Relaxed structures from a DFT study of the reaction P2(g) → P2* (adsorption of a growth species) on H-covered InP(001)-2×2; one H on each dimer

They can include metastable forms, forms that only their symmetry keeps from distorting, and reference structures, such as a clean host or a free molecule. Many lattices were held, and may come from another functional. Learned potentials proposed many of the starting structures, and made any amorphous part.

A slab (16 H, 24 In and 34 P atoms), relaxed in r2SCAN+rVV10 with the first 28 atoms held:
74
Lattice="11.7716 0 0 0 11.7716 0 0 0 25" pbc="T T F"
H 0.703 0.703 6
H 6.588 0.703 6
H 2.24 2.24 6
H 8.126 2.24 6
H 5.183 5.183 6
H 11.069 5.183 6
H 0.703 6.588 6
H 6.588 6.588 6
H 2.24 8.126 6
H 8.126 8.126 6
H 5.183 11.069 6
H 11.069 11.069 6
P 1.472 1.472 6.929
P 7.357 1.472 6.929
P 4.414 4.414 6.929
P 10.3 4.414 6.929
P 1.472 7.357 6.929
P 7.357 7.357 6.929
P 4.414 10.3 6.929
P 10.3 10.3 6.929
In 2.943 0 8.4
In 8.829 0 8.4
In 0 2.943 8.4
In 5.886 2.943 8.4
In 2.943 5.886 8.4
In 8.829 5.886 8.4
In 0 8.829 8.4
In 5.886 8.829 8.4
P 4.449 1.464 9.883
P 10.25 1.557 9.857
P 7.428 4.37 9.856
P 1.472 4.457 9.886
P 10.35 7.338 9.882
P 4.353 7.439 9.889
P 1.569 10.235 9.867
P 7.335 10.35 9.863
In 0.041 0.025 11.137
In 5.88 5.877 11.193
In 8.88 8.899 11.22
In 3.049 3.05 11.273
In 5.93 0.045 11.463
In 8.892 3.027 11.469
In 0.052 5.912 11.48
In 3.008 8.906 11.538
P 1.457 1.565 12.548
P 7.34 7.426 12.545
P 10.388 10.336 12.586
P 4.605 4.351 12.725
P 7.468 1.494 12.967
P 10.302 4.497 13.061
P 1.54 7.384 13.064
P 4.467 10.388 13.108
In 2.785 0.232 14.231
In 11.745 2.723 14.267
In 3.277 5.852 14.274
In 8.766 6.225 14.254
In 5.98 8.636 14.322
In 11.573 8.896 14.289
In 9.099 11.734 14.258
In 5.991 2.959 14.543
P 2.016 3.833 15.471
P 6.672 5.288 15.55
P 8.153 9.595 15.459
P 0.705 11.085 15.485
P 3.668 2.305 15.562
P 10.915 0.874 15.831
P 9.705 8.025 15.81
P 5.06 6.796 15.865
P 6.437 1.435 16.777
H 7.847 9.956 16.792
H 1.092 10.812 16.819
H 1.798 4.065 16.851
H 7.065 5.055 16.889
P 4.537 1.513 17.451

A slab (16 H, 24 In and 34 P atoms), relaxed in r2SCAN+rVV10 with the first 28 atoms held:
74
Lattice="11.7716 0 0 0 11.7716 0 0 0 25" pbc="T T F"
H 0.703 0.703 6
H 6.588 0.703 6
H 2.24 2.24 6
H 8.126 2.24 6
H 5.183 5.183 6
H 11.069 5.183 6
H 0.703 6.588 6
H 6.588 6.588 6
H 2.24 8.126 6
H 8.126 8.126 6
H 5.183 11.069 6
H 11.069 11.069 6
P 1.472 1.472 6.929
P 7.357 1.472 6.929
P 4.414 4.414 6.929
P 10.3 4.414 6.929
P 1.472 7.357 6.929
P 7.357 7.357 6.929
P 4.414 10.3 6.929
P 10.3 10.3 6.929
In 2.943 0 8.4
In 8.829 0 8.4
In 0 2.943 8.4
In 5.886 2.943 8.4
In 2.943 5.886 8.4
In 8.829 5.886 8.4
In 0 8.829 8.4
In 5.886 8.829 8.4
P 1.574 10.223 9.848
P 4.453 1.481 9.876
P 10.225 1.574 9.867
P 1.486 4.446 9.866
P 7.416 4.386 9.9
P 4.38 7.421 9.89
P 10.32 7.352 9.874
P 7.356 10.316 9.867
In 0.041 0.024 11.096
In 3.063 3.066 11.283
In 5.916 5.926 11.272
In 8.835 8.837 11.288
In 5.934 0.03 11.408
In 0.036 5.907 11.404
In 8.873 3.031 11.527
In 3.02 8.887 11.501
P 1.517 1.499 12.494
P 10.365 10.361 12.54
P 7.351 7.398 12.744
P 4.464 4.528 12.78
P 7.4 1.465 13.008
P 10.411 4.469 13.041
P 1.457 7.419 12.975
P 4.456 10.409 13.017
In 9.174 0.019 14.239
In 2.894 0.289 14.24
In 0.098 2.678 14.22
In 11.588 8.962 14.245
In 5.719 2.924 14.345
In 8.936 6.156 14.347
In 2.904 5.826 14.389
In 6.064 8.94 14.387
P 5.731 6.135 15.439
P 0.756 11.112 15.442
P 2.203 3.537 15.484
P 8.335 9.664 15.493
P 7.261 4.606 15.706
P 10.972 0.905 15.807
P 3.813 2.054 15.836
P 9.817 8.052 15.842
P 3.968 6.329 16.69
P 5.541 7.897 16.695
H 1.845 3.855 16.814
H 7.998 10 16.824
H 1.097 10.786 16.776
H 7.57 4.303 17.059

A slab (16 H, 24 In and 34 P atoms), relaxed in r2SCAN+rVV10 with the first 28 atoms held:
74
Lattice="11.7716 0 0 0 11.7716 0 0 0 25" pbc="T T F"
H 0.703 0.703 6
H 6.588 0.703 6
H 2.24 2.24 6
H 8.126 2.24 6
H 5.183 5.183 6
H 11.069 5.183 6
H 0.703 6.588 6
H 6.588 6.588 6
H 2.24 8.126 6
H 8.126 8.126 6
H 5.183 11.069 6
H 11.069 11.069 6
P 1.472 1.472 6.929
P 7.357 1.472 6.929
P 4.414 4.414 6.929
P 10.3 4.414 6.929
P 1.472 7.357 6.929
P 7.357 7.357 6.929
P 4.414 10.3 6.929
P 10.3 10.3 6.929
In 2.943 0 8.4
In 8.829 0 8.4
In 0 2.943 8.4
In 5.886 2.943 8.4
In 2.943 5.886 8.4
In 8.829 5.886 8.4
In 0 8.829 8.4
In 5.886 8.829 8.4
P 4.459 1.464 9.862
P 10.234 1.562 9.878
P 7.442 4.368 9.882
P 1.453 4.47 9.871
P 10.338 7.343 9.896
P 4.36 7.435 9.879
P 1.564 10.23 9.86
P 7.359 10.328 9.859
In 0.031 0.011 11.139
In 3.004 3.015 11.217
In 5.962 5.96 11.197
In 8.842 8.852 11.276
In 5.937 0.025 11.415
In 8.889 3.026 11.535
In 0.04 5.913 11.484
In 3.022 8.906 11.518
P 1.479 1.523 12.537
P 4.542 4.421 12.594
P 10.393 10.305 12.589
P 7.257 7.517 12.692
P 7.427 1.449 13.023
P 4.46 10.425 13.007
P 10.345 4.493 13.101
P 1.543 7.39 13.072
In 2.882 0.274 14.245
In 3.172 5.746 14.237
In 0.08 2.719 14.277
In 5.682 2.89 14.275
In 8.765 6.217 14.263
In 11.593 8.906 14.332
In 9.161 11.728 14.27
In 5.903 8.906 14.556
P 2.256 3.647 15.463
P 6.782 4.936 15.487
P 8.228 9.61 15.539
P 0.767 11.086 15.475
P 5.252 6.59 15.59
P 10.974 0.877 15.827
P 3.805 2.081 15.816
P 9.726 7.99 15.848
H 1.957 4.021 16.794
P 4.365 9.346 16.789
H 1.145 10.802 16.808
H 7.04 4.74 16.865
H 7.982 9.988 16.88
P 4.453 7.452 17.477

A slab (16 H, 24 In and 34 P atoms), relaxed in r2SCAN+rVV10 with the first 28 atoms held:
74
Lattice="11.7716 0 0 0 11.7716 0 0 0 25" pbc="T T F"
H 0.703 0.703 6
H 6.588 0.703 6
H 2.24 2.24 6
H 8.126 2.24 6
H 5.183 5.183 6
H 11.069 5.183 6
H 0.703 6.588 6
H 6.588 6.588 6
H 2.24 8.126 6
H 8.126 8.126 6
H 5.183 11.069 6
H 11.069 11.069 6
P 1.472 1.472 6.929
P 7.357 1.472 6.929
P 4.414 4.414 6.929
P 10.3 4.414 6.929
P 1.472 7.357 6.929
P 7.357 7.357 6.929
P 4.414 10.3 6.929
P 10.3 10.3 6.929
In 2.943 0 8.4
In 8.829 0 8.4
In 0 2.943 8.4
In 5.886 2.943 8.4
In 2.943 5.886 8.4
In 8.829 5.886 8.4
In 0 8.829 8.4
In 5.886 8.829 8.4
P 4.438 1.482 9.893
P 10.267 1.55 9.872
P 1.487 4.433 9.902
P 7.419 4.367 9.862
P 10.361 7.33 9.872
P 4.361 7.424 9.871
P 1.546 10.269 9.865
P 7.328 10.36 9.852
In 0.093 0.089 11.211
In 5.865 5.863 11.208
In 8.885 8.905 11.18
In 3.016 3.005 11.342
In 5.917 0.049 11.446
In 8.9 3.029 11.46
In 0.061 5.904 11.475
In 3.001 8.906 11.466
P 7.386 7.399 12.502
P 10.361 10.367 12.545
P 1.556 1.496 12.736
P 4.492 4.43 12.776
P 7.458 1.497 12.978
P 10.316 4.478 13.047
P 1.519 7.449 13.014
P 4.497 10.316 13.021
In 8.822 6.24 14.228
In 6.022 8.631 14.242
In 11.53 8.915 14.241
In 11.769 2.762 14.344
In 9.112 11.744 14.25
In 6.023 3.103 14.392
In 3.216 6.005 14.352
In 2.862 11.755 14.395
P 3.221 2.766 15.435
P 8.167 9.588 15.427
P 6.72 5.389 15.509
P 0.592 11.037 15.513
P 1.692 4.297 15.693
P 9.723 8.027 15.796
P 10.882 0.881 15.856
P 5.111 6.877 15.859
P 3.404 1.014 16.707
P 4.976 2.58 16.699
H 7.073 5.074 16.841
H 7.822 9.918 16.759
H 0.924 10.704 16.846
H 1.388 4.591 17.049

A slab (16 H, 24 In and 34 P atoms), relaxed in r2SCAN+rVV10 with the first 28 atoms held:
74
Lattice="11.7716 0 0 0 11.7716 0 0 0 25" pbc="T T F"
H 0.703 0.703 6
H 6.588 0.703 6
H 2.24 2.24 6
H 8.126 2.24 6
H 5.183 5.183 6
H 11.069 5.183 6
H 0.703 6.588 6
H 6.588 6.588 6
H 2.24 8.126 6
H 8.126 8.126 6
H 5.183 11.069 6
H 11.069 11.069 6
P 1.472 1.472 6.929
P 7.357 1.472 6.929
P 4.414 4.414 6.929
P 10.3 4.414 6.929
P 1.472 7.357 6.929
P 7.357 7.357 6.929
P 4.414 10.3 6.929
P 10.3 10.3 6.929
In 2.943 0 8.4
In 8.829 0 8.4
In 0 2.943 8.4
In 5.886 2.943 8.4
In 2.943 5.886 8.4
In 8.829 5.886 8.4
In 0 8.829 8.4
In 5.886 8.829 8.4
P 4.468 1.453 9.883
P 10.24 1.552 9.857
P 7.426 4.373 9.857
P 1.454 4.467 9.864
P 4.364 7.444 9.891
P 10.344 7.352 9.884
P 1.564 10.23 9.868
P 7.346 10.333 9.887
In 0.035 0.024 11.136
In 3.005 3.021 11.221
In 5.964 5.958 11.201
In 8.851 8.85 11.273
In 5.93 0.019 11.486
In 8.882 3.023 11.47
In 0.031 5.915 11.466
In 3.009 8.904 11.537
P 1.532 1.479 12.543
P 4.442 4.529 12.59
P 10.3 10.414 12.591
P 7.525 7.26 12.69
P 7.378 1.576 13.027
P 10.382 4.409 13.007
P 1.492 7.41 13.074
P 4.491 10.335 13.105
In 0.153 2.758 14.249
In 11.655 9.074 14.236
In 9.133 0.145 14.279
In 2.956 0.313 14.284
In 5.658 3.089 14.268
In 3.224 5.907 14.337
In 6.041 8.582 14.265
In 8.905 5.893 14.556
P 2.276 3.72 15.461
P 8.041 9.855 15.469
P 0.784 11.166 15.487
P 6.582 5.2 15.556
P 9.574 8.208 15.567
P 11.001 0.96 15.833
P 3.841 2.163 15.815
P 5.082 6.82 15.867
H 1.895 4.008 16.793
P 10.426 5.442 16.801
H 7.786 10.05 16.848
H 1.074 10.792 16.821
H 6.826 4.821 16.897
P 10.361 7.346 17.462

A slab (16 H, 24 In and 34 P atoms), relaxed in r2SCAN+rVV10 with the first 28 atoms held:
74
Lattice="11.7716 0 0 0 11.7716 0 0 0 25" pbc="T T F"
H 0.703 0.703 6
H 6.588 0.703 6
H 2.24 2.24 6
H 8.126 2.24 6
H 5.183 5.183 6
H 11.069 5.183 6
H 0.703 6.588 6
H 6.588 6.588 6
H 2.24 8.126 6
H 8.126 8.126 6
H 5.183 11.069 6
H 11.069 11.069 6
P 1.472 1.472 6.929
P 7.357 1.472 6.929
P 4.414 4.414 6.929
P 10.3 4.414 6.929
P 1.472 7.357 6.929
P 7.357 7.357 6.929
P 4.414 10.3 6.929
P 10.3 10.3 6.929
In 2.943 0 8.4
In 8.829 0 8.4
In 0 2.943 8.4
In 5.886 2.943 8.4
In 2.943 5.886 8.4
In 8.829 5.886 8.4
In 0 8.829 8.4
In 5.886 8.829 8.4
P 4.449 1.461 9.859
P 10.248 1.556 9.879
P 7.452 4.35 9.861
P 1.448 4.464 9.869
P 10.347 7.352 9.895
P 4.351 7.451 9.878
P 1.547 10.243 9.881
P 7.362 10.326 9.86
In 5.931 5.916 11.141
In 3.001 3.016 11.217
In 11.764 11.764 11.192
In 8.931 8.937 11.273
In 5.931 0.024 11.41
In 8.884 3.002 11.521
In 0.04 5.912 11.483
In 2.994 8.904 11.536
P 1.558 1.447 12.549
P 7.443 7.36 12.546
P 4.453 4.506 12.587
P 10.235 10.497 12.724
P 7.329 1.531 12.969
P 10.365 4.444 13.107
P 1.489 7.413 13.065
P 4.537 10.335 13.054
In 0.248 2.8 14.229
In 3.067 0.309 14.262
In 5.718 3.085 14.26
In 3.243 5.921 14.295
In 8.827 6.176 14.322
In 6.037 8.585 14.257
In 11.541 8.969 14.265
In 8.826 0.09 14.548
P 2.333 3.726 15.469
P 6.661 5.22 15.477
P 8.141 9.527 15.534
P 1.036 10.972 15.481
P 11.155 0.728 15.577
P 3.893 2.168 15.816
P 5.105 6.791 15.828
P 9.755 8.024 15.846
P 8.394 1.625 16.773
H 1.942 4.002 16.8
H 6.962 4.86 16.812
H 7.747 9.761 16.872
H 1.255 10.735 16.86
P 10.291 1.532 17.459

A slab (16 H, 24 In and 34 P atoms), relaxed in r2SCAN+rVV10 with the first 28 atoms held:
74
Lattice="11.7716 0 0 0 11.7716 0 0 0 25" pbc="T T F"
H 0.703 0.703 6
H 6.588 0.703 6
H 2.24 2.24 6
H 8.126 2.24 6
H 5.183 5.183 6
H 11.069 5.183 6
H 0.703 6.588 6
H 6.588 6.588 6
H 2.24 8.126 6
H 8.126 8.126 6
H 5.183 11.069 6
H 11.069 11.069 6
P 1.472 1.472 6.929
P 7.357 1.472 6.929
P 4.414 4.414 6.929
P 10.3 4.414 6.929
P 1.472 7.357 6.929
P 7.357 7.357 6.929
P 4.414 10.3 6.929
P 10.3 10.3 6.929
In 2.943 0 8.4
In 8.829 0 8.4
In 0 2.943 8.4
In 5.886 2.943 8.4
In 2.943 5.886 8.4
In 8.829 5.886 8.4
In 0 8.829 8.4
In 5.886 8.829 8.4
P 4.468 1.449 9.879
P 10.232 1.568 9.874
P 7.451 4.348 9.864
P 1.449 4.468 9.866
P 10.35 7.339 9.88
P 4.352 7.448 9.876
P 1.569 10.23 9.861
P 7.337 10.352 9.868
In 0.036 0.023 11.128
In 5.926 5.911 11.142
In 3.003 3.015 11.212
In 8.887 8.9 11.222
In 5.931 0.024 11.491
In 8.886 3.02 11.542
In 0.043 5.914 11.489
In 3.003 8.901 11.541
P 1.506 1.502 12.533
P 4.475 4.475 12.583
P 7.394 7.389 12.55
P 10.366 10.363 12.583
P 7.402 1.513 13.073
P 10.356 4.475 13.103
P 1.515 7.399 13.07
P 4.478 10.351 13.103
In 2.915 0.303 14.272
In 0.12 2.726 14.272
In 5.681 3.052 14.292
In 3.236 5.869 14.294
In 8.788 6.181 14.294
In 6.024 8.624 14.293
In 11.582 8.948 14.293
In 9.136 11.765 14.295
P 2.27 3.703 15.442
P 6.645 5.212 15.472
P 8.169 9.599 15.455
P 0.772 11.106 15.461
P 10.986 0.897 15.825
P 3.826 2.142 15.807
P 5.099 6.779 15.828
P 9.714 8.035 15.813
H 1.924 4.025 16.776
H 6.995 4.924 16.815
H 7.808 9.885 16.797
H 1.113 10.785 16.797
P 8.235 6.953 18.486
P 6.573 7.887 18.48

A slab (16 H, 24 In and 34 P atoms), relaxed in r2SCAN+rVV10 with the first 28 atoms held:
74
Lattice="11.7716 0 0 0 11.7716 0 0 0 25" pbc="T T F"
H 0.703 0.703 6
H 6.588 0.703 6
H 2.24 2.24 6
H 8.126 2.24 6
H 5.183 5.183 6
H 11.069 5.183 6
H 0.703 6.588 6
H 6.588 6.588 6
H 2.24 8.126 6
H 8.126 8.126 6
H 5.183 11.069 6
H 11.069 11.069 6
P 1.472 1.472 6.929
P 7.357 1.472 6.929
P 4.414 4.414 6.929
P 10.3 4.414 6.929
P 1.472 7.357 6.929
P 7.357 7.357 6.929
P 4.414 10.3 6.929
P 10.3 10.3 6.929
In 2.943 0 8.4
In 8.829 0 8.4
In 0 2.943 8.4
In 5.886 2.943 8.4
In 2.943 5.886 8.4
In 8.829 5.886 8.4
In 0 8.829 8.4
In 5.886 8.829 8.4
P 4.465 1.454 9.88
P 10.231 1.566 9.874
P 7.45 4.347 9.864
P 1.453 4.465 9.868
P 10.355 7.335 9.879
P 4.35 7.447 9.875
P 1.569 10.228 9.861
P 7.335 10.355 9.865
In 0.039 0.025 11.127
In 5.921 5.907 11.141
In 3.004 3.016 11.222
In 8.885 8.898 11.21
In 5.928 0.027 11.489
In 8.884 3.019 11.542
In 0.046 5.909 11.489
In 3.006 8.902 11.541
P 1.506 1.499 12.536
P 7.393 7.39 12.537
P 4.479 4.473 12.598
P 10.364 10.36 12.576
P 7.397 1.515 13.071
P 10.359 4.469 13.102
P 1.521 7.394 13.069
P 4.476 10.356 13.103
In 2.905 0.297 14.279
In 0.119 2.717 14.276
In 5.701 3.063 14.31
In 3.233 5.864 14.307
In 8.802 6.196 14.278
In 6.02 8.619 14.279
In 11.576 8.936 14.283
In 9.13 11.761 14.285
P 2.266 3.699 15.449
P 8.166 9.596 15.444
P 6.66 5.223 15.47
P 0.763 11.096 15.46
P 10.979 0.889 15.823
P 3.824 2.149 15.812
P 5.101 6.775 15.826
P 9.72 8.034 15.807
H 1.948 4.032 16.791
H 6.97 4.894 16.814
H 7.823 9.921 16.778
H 1.102 10.774 16.796
P 4.916 3.66 18.484
P 3.993 5.328 18.452
